Relaxed structures from a DFT study of NH3 adsorbed on AlN(0001), with OH on three in four of the top Al atoms and H2O on the rest

They can include metastable forms and reference structures, such as a clean host or a free molecule. Learned potentials proposed many of the starting structures, and made any amorphous part.

A slab (Al48H27N49O12), relaxed in r2SCAN+rVV10 with the first 57 atoms held:
136
Lattice="10.7517 0 0 -5.3759 9.3113 0 0 0 28" pbc="T T F"
H 1.787 0.009 5.001
H -0.886 1.552 5
H 1.787 3.095 5.001
H 7.163 3.113 5
H 4.49 4.656 5.001
H 1.786 6.216 5.001
H 7.163 6.199 5.001
H -0.886 7.76 5.001
H 1.787 9.302 5.001
N 7.169 0.002 6.023
N 4.48 1.552 6.023
N 9.854 1.552 6.022
N 1.793 3.105 6.023
N 7.169 3.102 6.023
N -0.896 4.656 6.023
N 4.478 4.656 6.023
N -3.583 6.209 6.023
N 1.793 6.206 6.023
N -0.898 7.76 6.023
N 4.48 7.759 6.023
N -3.583 9.31 6.023
Al 3.62 0.064 6.588
Al 0.896 1.552 6.617
Al 6.199 1.552 6.587
Al 3.621 3.04 6.587
Al -1.756 3.167 6.588
Al 0.823 4.655 6.587
Al 6.272 4.655 6.618
Al -1.755 6.144 6.587
Al 3.62 6.271 6.587
Al 0.896 7.76 6.617
Al 6.199 7.759 6.587
Al 3.621 9.248 6.588
N 3.584 0 8.482
N 8.96 0 8.482
N 0.896 1.552 8.482
N 6.272 1.552 8.482
N -1.792 3.104 8.482
N 3.584 3.104 8.482
N 0.896 4.656 8.482
N 6.272 4.656 8.482
N -1.792 6.207 8.482
N 3.584 6.207 8.482
N -4.48 7.759 8.482
N 0.896 7.759 8.482
Al 1.792 0 9.071
Al 7.168 0 9.071
Al -0.896 1.552 9.071
Al 4.48 1.552 9.071
Al 1.792 3.104 9.071
Al 7.168 3.104 9.071
Al -0.896 4.656 9.071
Al 4.48 4.656 9.071
Al -3.584 6.207 9.071
Al 1.792 6.207 9.071
Al -0.896 7.759 9.071
Al 4.48 7.759 9.071
N 9.851 1.553 10.944
N 7.162 3.106 10.947
N 4.478 4.658 10.947
N 7.168 6.196 10.944
N 4.488 7.759 10.947
N 1.796 0.007 10.959
N 4.483 1.551 10.96
N 1.79 3.105 10.953
N -0.883 4.653 10.951
N 1.787 6.213 10.96
N -0.9 7.764 10.96
N 1.79 9.302 10.958
Al 3.587 0.007 11.585
Al 0.884 1.56 11.56
Al 6.277 1.552 11.566
Al -1.796 3.11 11.559
Al 3.584 3.107 11.569
Al 0.903 4.656 11.591
Al 6.264 4.653 11.572
Al -1.79 6.196 11.562
Al 3.586 6.212 11.565
Al -4.47 7.751 11.552
Al 0.885 7.756 11.58
Al 3.592 9.306 11.556
N 0.863 1.554 13.431
N 3.586 3.106 13.442
N 8.945 3.113 13.427
N 6.251 4.649 13.446
N -1.789 6.18 13.426
N 3.591 6.228 13.439
N -4.449 7.75 13.427
N 3.593 9.296 13.434
N 3.579 0.016 13.501
N 6.293 1.54 13.453
N 0.923 4.657 13.493
N 0.869 7.765 13.474
Al 1.768 0.006 13.986
Al 9.817 1.561 14.047
Al 1.807 9.3 13.998
Al 4.497 1.577 14.074
Al 1.798 3.074 14.072
Al 7.168 3.118 14.056
Al -0.892 4.635 14.081
Al 4.463 4.671 14.064
Al 1.808 6.226 14.071
Al 7.173 6.185 14.051
Al -0.926 7.726 14.069
Al 4.511 7.76 14.053
O 1.502 0.094 15.826
O 9.59 1.512 15.792
O 4.688 1.685 15.83
O 1.848 2.685 15.798
O 7.003 3.178 15.819
O -0.913 4.405 15.815
O 4.29 4.83 15.807
O -3.535 6.227 15.811
O 1.929 6.505 15.824
O -1.089 7.514 15.818
O 4.733 7.928 15.81
O 1.99 9.037 15.832
H 1.471 1.085 16.031
H 5.546 2.111 16.04
H -1.871 6.936 15.982
H 2.018 7.995 15.991
H -4.769 8.933 16.008
H 8.208 0.129 16.142
H -0.912 2.366 16.181
H 2.64 3.015 16.239
H 7.297 5.336 16.178
H 2.705 6.052 16.196
H 5.1 7.111 16.18
H 7.794 2.881 16.282
H 4.931 4.348 16.337
H -0.29 4.936 16.32
H -1.204 8.431 16.914
H 4.259 0.794 17.006
N -1.367 9.266 17.631
H -2.345 9.292 17.896
H -0.774 9.207 18.448

A slab (Al48H27N49O12), relaxed in r2SCAN+rVV10 with the first 57 atoms held:
136
Lattice="10.7517 0 0 -5.3759 9.3113 0 0 0 28" pbc="T T F"
H 1.787 0.009 5.001
H -0.886 1.552 5
H 1.787 3.095 5.001
H 7.163 3.113 5
H 4.49 4.656 5.001
H 1.786 6.216 5.001
H 7.163 6.199 5.001
H -0.886 7.76 5.001
H 1.787 9.302 5.001
N 7.169 0.002 6.023
N 4.48 1.552 6.023
N 9.854 1.552 6.022
N 1.793 3.105 6.023
N 7.169 3.102 6.023
N -0.896 4.656 6.023
N 4.478 4.656 6.023
N -3.583 6.209 6.023
N 1.793 6.206 6.023
N -0.898 7.76 6.023
N 4.48 7.759 6.023
N -3.583 9.31 6.023
Al 3.62 0.064 6.588
Al 0.896 1.552 6.617
Al 6.199 1.552 6.587
Al 3.621 3.04 6.587
Al -1.756 3.167 6.588
Al 0.823 4.655 6.587
Al 6.272 4.655 6.618
Al -1.755 6.144 6.587
Al 3.62 6.271 6.587
Al 0.896 7.76 6.617
Al 6.199 7.759 6.587
Al 3.621 9.248 6.588
N 3.584 0 8.482
N 8.96 0 8.482
N 0.896 1.552 8.482
N 6.272 1.552 8.482
N -1.792 3.104 8.482
N 3.584 3.104 8.482
N 0.896 4.656 8.482
N 6.272 4.656 8.482
N -1.792 6.207 8.482
N 3.584 6.207 8.482
N -4.48 7.759 8.482
N 0.896 7.759 8.482
Al 1.792 0 9.071
Al 7.168 0 9.071
Al -0.896 1.552 9.071
Al 4.48 1.552 9.071
Al 1.792 3.104 9.071
Al 7.168 3.104 9.071
Al -0.896 4.656 9.071
Al 4.48 4.656 9.071
Al -3.584 6.207 9.071
Al 1.792 6.207 9.071
Al -0.896 7.759 9.071
Al 4.48 7.759 9.071
N 1.782 0.01 10.947
N 9.85 1.553 10.942
N 7.16 3.109 10.947
N -3.577 6.199 10.944
N 4.484 7.752 10.943
N 4.481 1.555 10.953
N 1.794 3.111 10.964
N -0.883 4.65 10.956
N 4.484 4.653 10.954
N 1.785 6.207 10.968
N -0.894 7.763 10.956
N 1.79 9.304 10.956
Al 3.576 0.01 11.545
Al 6.277 7.749 11.543
Al 3.593 9.303 11.55
Al 0.882 1.567 11.56
Al 6.274 1.556 11.562
Al 3.589 3.106 11.586
Al 8.951 3.107 11.565
Al 0.896 4.654 11.617
Al 6.274 4.659 11.584
Al -1.785 6.195 11.559
Al 3.587 6.204 11.569
Al 0.895 7.757 11.578
N 3.551 0.009 13.427
N 6.28 1.54 13.443
N 0.861 1.567 13.431
N 8.934 3.103 13.43
N -1.766 6.198 13.43
N 3.591 6.21 13.441
N -4.459 7.751 13.413
N 3.596 9.287 13.421
N 3.602 3.094 13.475
N 0.905 4.655 13.538
N 6.281 4.674 13.462
N 0.878 7.771 13.483
Al 1.754 0.011 13.96
Al 7.189 0.005 14.001
Al 9.814 1.554 14.04
Al 4.507 7.748 14.048
Al -0.925 7.762 13.98
Al 4.491 1.529 14.064
Al 1.805 3.073 14.1
Al 7.153 3.105 14.084
Al -0.921 4.629 14.113
Al 4.489 4.668 14.079
Al -3.559 6.22 14.063
Al 1.816 6.227 14.096
O 1.51 0.048 15.792
O 4.553 1.181 15.796
O 9.579 1.432 15.78
O 1.852 2.727 15.834
O 6.883 3.017 15.815
O -1.254 4.489 15.816
O 4.383 4.808 15.825
O -3.334 6.42 15.811
O 1.997 6.528 15.831
O -1.143 7.895 15.813
O 4.748 7.884 15.8
O 2.046 9.166 15.833
H -2.036 7.475 16.039
H -4.735 8.854 16.004
H 8.255 0.367 16.074
H 1.476 1.002 16.079
H -2.771 5.686 16.121
H 2.144 8.185 16.054
H -1.098 8.877 16.056
H 5.317 1.579 16.238
H -1.174 2.299 16.208
H 2.71 2.921 16.231
H 2.784 6.074 16.175
H 5.011 7.047 16.207
H 7.588 3.415 16.337
H 5.1 4.354 16.286
H -0.652 4.679 16.588
H 1.009 5.667 17.511
H 1.105 4.038 17.55
N 0.523 4.828 17.813
H 0.418 4.843 18.819

A slab (Al48H27N49O12), relaxed in r2SCAN+rVV10 with the first 57 atoms held:
136
Lattice="10.7517 0 0 -5.3759 9.3113 0 0 0 28" pbc="T T F"
H 1.787 0.009 5.001
H -0.886 1.552 5
H 1.787 3.095 5.001
H 7.163 3.113 5
H 4.49 4.656 5.001
H 1.786 6.216 5.001
H 7.163 6.199 5.001
H -0.886 7.76 5.001
H 1.787 9.302 5.001
N 7.169 0.002 6.023
N 4.48 1.552 6.023
N 9.854 1.552 6.022
N 1.793 3.105 6.023
N 7.169 3.102 6.023
N -0.896 4.656 6.023
N 4.478 4.656 6.023
N -3.583 6.209 6.023
N 1.793 6.206 6.023
N -0.898 7.76 6.023
N 4.48 7.759 6.023
N -3.583 9.31 6.023
Al 3.62 0.064 6.588
Al 0.896 1.552 6.617
Al 6.199 1.552 6.587
Al 3.621 3.04 6.587
Al -1.756 3.167 6.588
Al 0.823 4.655 6.587
Al 6.272 4.655 6.618
Al -1.755 6.144 6.587
Al 3.62 6.271 6.587
Al 0.896 7.76 6.617
Al 6.199 7.759 6.587
Al 3.621 9.248 6.588
N 3.584 0 8.482
N 8.96 0 8.482
N 0.896 1.552 8.482
N 6.272 1.552 8.482
N -1.792 3.104 8.482
N 3.584 3.104 8.482
N 0.896 4.656 8.482
N 6.272 4.656 8.482
N -1.792 6.207 8.482
N 3.584 6.207 8.482
N -4.48 7.759 8.482
N 0.896 7.759 8.482
Al 1.792 0 9.071
Al 7.168 0 9.071
Al -0.896 1.552 9.071
Al 4.48 1.552 9.071
Al 1.792 3.104 9.071
Al 7.168 3.104 9.071
Al -0.896 4.656 9.071
Al 4.48 4.656 9.071
Al -3.584 6.207 9.071
Al 1.792 6.207 9.071
Al -0.896 7.759 9.071
Al 4.48 7.759 9.071
N 1.783 0.009 10.948
N 9.847 1.557 10.945
N -3.579 6.198 10.945
N 4.485 7.755 10.946
N 4.486 1.554 10.956
N 1.798 3.105 10.957
N 7.16 3.109 10.95
N -0.884 4.649 10.954
N 4.481 4.654 10.954
N 1.787 6.211 10.96
N -0.897 7.761 10.955
N 1.79 9.305 10.959
Al 3.577 0.01 11.547
Al -4.474 7.749 11.548
Al 0.881 1.566 11.557
Al 6.277 1.557 11.575
Al 3.591 3.103 11.587
Al 8.947 3.111 11.575
Al 0.904 4.652 11.592
Al 6.269 4.657 11.584
Al -1.787 6.192 11.557
Al 3.587 6.207 11.568
Al 0.892 7.757 11.572
Al 3.593 9.307 11.553
N 3.553 0.006 13.429
N 0.858 1.564 13.426
N 8.929 3.118 13.448
N -1.772 6.189 13.431
N 3.587 6.219 13.441
N -4.457 7.75 13.423
N 3.594 9.294 13.428
N 6.289 1.54 13.465
N 3.605 3.09 13.476
N 0.925 4.651 13.49
N 6.267 4.673 13.458
N 0.87 7.765 13.473
Al 1.757 0.014 13.96
Al 9.812 1.562 14.047
Al -0.932 7.755 13.979
Al 1.809 9.305 13.997
Al 4.492 1.526 14.082
Al 1.803 3.072 14.085
Al 7.146 3.122 14.117
Al -0.887 4.632 14.087
Al 4.478 4.671 14.084
Al -3.566 6.204 14.058
Al 1.809 6.217 14.068
Al 4.505 7.754 14.05
O 1.524 0.086 15.796
O 4.518 1.125 15.801
O 9.568 1.502 15.787
O 1.812 2.715 15.812
O 6.818 3.282 15.817
O -0.922 4.488 15.825
O 4.354 4.822 15.829
O -3.373 6.386 15.815
O 1.888 6.482 15.822
O -1.208 7.797 15.803
O 4.696 7.917 15.805
O 2.014 9.045 15.828
H -2.082 7.293 16.011
H 2.032 8.022 16
H -4.72 8.928 16.025
H 8.251 0.137 16.095
H 1.518 1.061 16.053
H -1.113 2.403 16.145
H -1.208 8.75 16.099
H -3.161 5.54 16.236
H 2.635 6.014 16.228
H 4.944 7.078 16.218
H 5.196 1.587 16.306
H 2.573 3.05 16.299
H 5.094 4.363 16.256
H -0.18 4.852 16.315
H 7.188 2.781 16.571
H 8.571 1.533 17.913
N 7.638 1.849 18.159
H 7.094 1.02 18.367
H 7.713 2.384 19.016

A slab (Al48H27N49O12), relaxed in r2SCAN+rVV10 with the first 57 atoms held:
136
Lattice="10.7517 0 0 -5.3759 9.3113 0 0 0 28" pbc="T T F"
H 1.787 0.009 5.001
H -0.886 1.552 5
H 1.787 3.095 5.001
H 7.163 3.113 5
H 4.49 4.656 5.001
H 1.786 6.216 5.001
H 7.163 6.199 5.001
H -0.886 7.76 5.001
H 1.787 9.302 5.001
N 7.169 0.002 6.023
N 4.48 1.552 6.023
N 9.854 1.552 6.022
N 1.793 3.105 6.023
N 7.169 3.102 6.023
N -0.896 4.656 6.023
N 4.478 4.656 6.023
N -3.583 6.209 6.023
N 1.793 6.206 6.023
N -0.898 7.76 6.023
N 4.48 7.759 6.023
N -3.583 9.31 6.023
Al 3.62 0.064 6.588
Al 0.896 1.552 6.617
Al 6.199 1.552 6.587
Al 3.621 3.04 6.587
Al -1.756 3.167 6.588
Al 0.823 4.655 6.587
Al 6.272 4.655 6.618
Al -1.755 6.144 6.587
Al 3.62 6.271 6.587
Al 0.896 7.76 6.617
Al 6.199 7.759 6.587
Al 3.621 9.248 6.588
N 3.584 0 8.482
N 8.96 0 8.482
N 0.896 1.552 8.482
N 6.272 1.552 8.482
N -1.792 3.104 8.482
N 3.584 3.104 8.482
N 0.896 4.656 8.482
N 6.272 4.656 8.482
N -1.792 6.207 8.482
N 3.584 6.207 8.482
N -4.48 7.759 8.482
N 0.896 7.759 8.482
Al 1.792 0 9.071
Al 7.168 0 9.071
Al -0.896 1.552 9.071
Al 4.48 1.552 9.071
Al 1.792 3.104 9.071
Al 7.168 3.104 9.071
Al -0.896 4.656 9.071
Al 4.48 4.656 9.071
Al -3.584 6.207 9.071
Al 1.792 6.207 9.071
Al -0.896 7.759 9.071
Al 4.48 7.759 9.071
N 9.849 1.557 10.945
N 7.162 3.105 10.949
N 4.48 4.656 10.947
N 4.49 7.756 10.947
N 1.786 0.007 10.951
N 4.485 1.551 10.952
N 1.79 3.104 10.951
N -0.89 4.662 10.963
N -3.574 6.196 10.958
N 1.792 6.211 10.952
N -0.902 7.758 10.961
N 1.792 9.304 10.952
Al 3.581 0.008 11.564
Al 0.882 1.561 11.557
Al 6.276 1.55 11.565
Al -1.798 3.114 11.565
Al 3.586 3.103 11.564
Al 0.903 4.658 11.582
Al 6.265 4.652 11.575
Al -1.787 6.203 11.606
Al 3.588 6.209 11.565
Al -4.47 7.749 11.555
Al 0.89 7.754 11.567
Al 3.592 9.306 11.551
N 3.56 0.023 13.448
N 0.858 1.56 13.43
N 3.586 3.096 13.438
N 8.942 3.122 13.438
N 6.25 4.646 13.446
N 3.595 6.221 13.44
N -4.449 7.747 13.432
N 0.883 7.76 13.442
N 3.594 9.295 13.428
N 6.29 1.534 13.455
N 0.925 4.659 13.473
N -1.777 6.202 13.521
Al 1.768 0.011 13.976
Al 9.812 1.558 14.041
Al 4.507 7.757 14.049
Al 1.805 9.29 13.994
Al 4.486 1.558 14.065
Al 1.801 3.081 14.052
Al 7.155 3.111 14.057
Al -0.87 4.631 14.097
Al 4.457 4.66 14.064
Al 1.808 6.228 14.062
Al 7.157 6.187 14.084
Al -0.902 7.79 14.081
O 1.472 0.063 15.805
O 4.531 1.476 15.819
O 9.543 1.474 15.783
O 1.725 2.84 15.807
O 6.98 3.211 15.818
O 4.229 4.759 15.806
O 7.007 6.07 15.84
O 1.905 6.501 15.813
O 4.727 7.909 15.809
O -0.864 8.041 15.814
O 2.005 9.053 15.824
O -0.702 4.398 15.851
H 1.988 8.026 16.003
H -4.796 8.882 15.985
H -0.875 8.993 16.049
H 8.242 0.118 16.119
H 1.431 1.009 16.092
H 0.21 4.149 16.078
H 6.882 5.128 16.053
H 5.339 1.862 16.181
H -0.975 2.304 16.219
H 2.544 3.099 16.249
H 2.665 6.037 16.198
H 5.107 7.09 16.166
H 7.681 2.76 16.299
H 4.777 4.181 16.343
H -1.201 7.125 16.961
H -1.203 5.45 17.083
H -2.62 6.3 17.176
N -1.636 6.302 17.51
H -1.535 6.356 18.514

A slab (Al48H27N49O12), relaxed in r2SCAN+rVV10 with the first 57 atoms held:
136
Lattice="10.7517 0 0 -5.3759 9.3113 0 0 0 28" pbc="T T F"
H 1.787 0.009 5.001
H -0.886 1.552 5
H 1.787 3.095 5.001
H 7.163 3.113 5
H 4.49 4.656 5.001
H 1.786 6.216 5.001
H 7.163 6.199 5.001
H -0.886 7.76 5.001
H 1.787 9.302 5.001
N 7.169 0.002 6.023
N 4.48 1.552 6.023
N 9.854 1.552 6.022
N 1.793 3.105 6.023
N 7.169 3.102 6.023
N -0.896 4.656 6.023
N 4.478 4.656 6.023
N -3.583 6.209 6.023
N 1.793 6.206 6.023
N -0.898 7.76 6.023
N 4.48 7.759 6.023
N -3.583 9.31 6.023
Al 3.62 0.064 6.588
Al 0.896 1.552 6.617
Al 6.199 1.552 6.587
Al 3.621 3.04 6.587
Al -1.756 3.167 6.588
Al 0.823 4.655 6.587
Al 6.272 4.655 6.618
Al -1.755 6.144 6.587
Al 3.62 6.271 6.587
Al 0.896 7.76 6.617
Al 6.199 7.759 6.587
Al 3.621 9.248 6.588
N 3.584 0 8.482
N 8.96 0 8.482
N 0.896 1.552 8.482
N 6.272 1.552 8.482
N -1.792 3.104 8.482
N 3.584 3.104 8.482
N 0.896 4.656 8.482
N 6.272 4.656 8.482
N -1.792 6.207 8.482
N 3.584 6.207 8.482
N -4.48 7.759 8.482
N 0.896 7.759 8.482
Al 1.792 0 9.071
Al 7.168 0 9.071
Al -0.896 1.552 9.071
Al 4.48 1.552 9.071
Al 1.792 3.104 9.071
Al 7.168 3.104 9.071
Al -0.896 4.656 9.071
Al 4.48 4.656 9.071
Al -3.584 6.207 9.071
Al 1.792 6.207 9.071
Al -0.896 7.759 9.071
Al 4.48 7.759 9.071
N 1.78 0.004 10.946
N 9.85 1.553 10.946
N 7.163 3.107 10.949
N -3.578 6.199 10.943
N 4.483 1.554 10.955
N 1.798 3.103 10.954
N -0.882 4.65 10.952
N 4.48 4.661 10.959
N 1.788 6.21 10.964
N -0.896 7.765 10.95
N 4.476 7.753 10.958
N 1.796 9.309 10.953
Al 3.573 0.009 11.544
Al -1.783 6.197 11.55
Al 6.271 7.747 11.547
Al 0.883 1.562 11.556
Al 6.278 1.551 11.572
Al 3.591 3.107 11.581
Al 8.955 3.107 11.566
Al 0.905 4.649 11.592
Al 6.273 4.656 11.573
Al 3.579 6.206 11.59
Al 0.895 7.767 11.569
Al 3.588 9.31 11.577
N 3.544 0.009 13.429
N 0.87 1.56 13.423
N 8.946 3.115 13.436
N 6.28 4.668 13.445
N -1.765 6.196 13.422
N 6.282 7.738 13.421
N 0.87 7.781 13.449
N 6.282 1.545 13.454
N 3.608 3.103 13.468
N 0.924 4.635 13.491
N 3.566 6.207 13.491
N 3.598 9.303 13.462
Al 1.744 0.004 13.964
Al 4.493 1.533 14.047
Al -3.558 6.203 14.042
Al -0.921 7.764 13.973
Al 9.829 1.569 14.07
Al 1.81 3.066 14.083
Al 7.165 3.112 14.064
Al -0.888 4.636 14.074
Al 4.498 4.665 14.082
Al 1.761 6.224 14.08
Al 4.488 7.753 14.062
Al 1.804 9.31 14.083
O 4.404 1.276 15.803
O 9.727 1.614 15.818
O 1.956 2.733 15.827
O 7.002 3.244 15.81
O -0.887 4.555 15.826
O 4.668 4.751 15.845
O -3.334 6.372 15.806
O 1.562 6.382 15.831
O -1.247 7.821 15.794
O 4.74 7.816 15.826
O 1.815 9.146 15.829
O -3.976 9.271 15.785
H 2.835 2.352 16.015
H -2.132 7.295 15.975
H -4.83 8.648 15.953
H 1.185 0.864 16.099
H 5.487 4.292 16.116
H 1.608 7.336 16.068
H -1.279 8.761 16.098
H 8.009 0.145 16.239
H -0.847 2.504 16.16
H -0.255 5.169 16.219
H -3.02 5.54 16.193
H 4.95 6.942 16.186
H 5.217 1.518 16.263
H 7.66 2.764 16.324
H 2.117 5.52 16.989
H 3.561 4.707 17.069
H 2.142 3.861 17.202
N 2.608 4.729 17.524
H 2.625 4.844 18.527
